Relaxed surfaces of NiPAs (P21/c)

Miller indices refer to the conventional cell with roughly a = 5.8 Å, b = 5.6 Å, c = 5.8 Å, beta = 104.9°. A slab's termination, or an adsorbate's site, needn't be the most stable one. Unless it was free, the lattice is the bulk crystal's, which may come from another functional.

A (100) slab (8 As, 8 Ni and 8 P atoms), relaxed in RPBE:
24
Lattice="5.6923 0 0 0 5.8316 0 0 0 23.5819" pbc="T T F"
As 3.583 1.701 7.194
As 4.956 4.617 7.194
Ni 0.023 2.497 7.961
Ni 2.823 5.413 7.961
P 0.712 0.373 8.119
P 2.134 3.289 8.119
P 3.608 0.229 9.875
P 4.93 3.145 9.875
Ni 5.653 1.027 10.305
Ni 2.886 3.943 10.305
As 2.133 1.754 10.934
As 0.713 4.67 10.934
As 4.979 1.161 12.648
As 3.559 4.077 12.648
Ni 2.807 1.888 13.277
Ni 0.039 4.804 13.277
P 0.762 2.686 13.707
P 2.084 5.602 13.707
P 3.559 2.543 15.462
P 4.98 5.459 15.462
Ni 2.87 0.419 15.621
Ni 5.669 3.335 15.621
As 0.737 1.214 16.388
As 2.11 4.13 16.388

A (100) slab with C added as an adsorbate (8 As, 1 C, 8 Ni and 8 P atoms), relaxed in RPBE with the first 14 atoms held:
25
Lattice="5.6923 0 0 0 5.8316 0 0 0 23.5819" pbc="T T F"
As 3.583 1.701 5.944
As 4.956 4.617 5.944
Ni 0.023 2.497 6.711
Ni 2.823 5.413 6.711
P 0.712 0.373 6.869
P 2.134 3.289 6.869
P 3.608 0.229 8.625
P 4.93 3.145 8.625
Ni 5.653 1.027 9.055
Ni 2.886 3.943 9.055
As 2.133 1.754 9.684
As 0.713 4.67 9.684
As 4.979 1.161 11.398
As 3.559 4.077 11.398
Ni 0.015 4.801 12.008
Ni 2.825 1.887 12.11
P 2.05 5.568 12.463
P 0.755 2.672 12.552
C 0.106 2.439 14.23
P 3.904 2.351 14.21
Ni 1.138 4.274 14.246
Ni 2.864 0.429 14.39
P 4.91 5.359 14.371
As 0.775 1.042 15.47
As 3.188 4.097 15.585

A (100) slab with CH3 added as an adsorbate (8 As, 1 C, 3 H, 8 Ni and 8 P atoms), relaxed in RPBE with the first 14 atoms held:
28
Lattice="5.6923 0 0 0 5.8316 0 0 0 23.5819" pbc="T T F"
As 3.583 1.701 5.944
As 4.956 4.617 5.944
Ni 0.023 2.497 6.711
Ni 2.823 5.413 6.711
P 0.712 0.373 6.869
P 2.134 3.289 6.869
P 3.608 0.229 8.625
P 4.93 3.145 8.625
Ni 5.653 1.027 9.055
Ni 2.886 3.943 9.055
As 2.133 1.754 9.684
As 0.713 4.67 9.684
As 4.979 1.161 11.398
As 3.559 4.077 11.398
Ni 2.803 1.866 12.048
Ni 0.045 4.803 12.059
P 0.77 2.694 12.401
P 2.098 5.581 12.464
P 3.588 2.389 14.248
P 4.953 5.26 14.258
Ni 0.006 3.17 14.413
Ni 2.887 0.253 14.452
As 0.756 1.044 15.153
As 2.141 3.948 15.23
C 0.379 0.91 17.116
H 5.019 1.159 17.288
H 0.597 5.722 17.453
H 1.029 1.63 17.627

A (100) slab with CH3 added as an adsorbate (8 As, 1 C, 3 H, 8 Ni and 8 P atoms), relaxed in RPBE with the first 14 atoms held:
28
Lattice="5.6923 0 0 0 5.8316 0 0 0 23.5819" pbc="T T F"
As 3.583 1.701 5.944
As 4.956 4.617 5.944
Ni 0.023 2.497 6.711
Ni 2.823 5.413 6.711
P 0.712 0.373 6.869
P 2.134 3.289 6.869
P 3.608 0.229 8.625
P 4.93 3.145 8.625
Ni 5.653 1.027 9.055
Ni 2.886 3.943 9.055
As 2.133 1.754 9.684
As 0.713 4.67 9.684
As 4.979 1.161 11.398
As 3.559 4.077 11.398
Ni 2.785 1.868 11.927
Ni 0.06 4.82 12.033
P 2.14 5.631 12.442
P 0.795 2.691 12.522
P 5.038 5.652 14.111
Ni 2.992 0.667 14.306
Ni 0.057 3.597 14.442
As 0.857 1.441 14.904
P 3.744 2.714 15.105
As 2.113 4.476 15.2
C 3.857 2.509 16.976
H 4.569 1.705 17.204
H 2.875 2.247 17.392
H 4.211 3.443 17.434
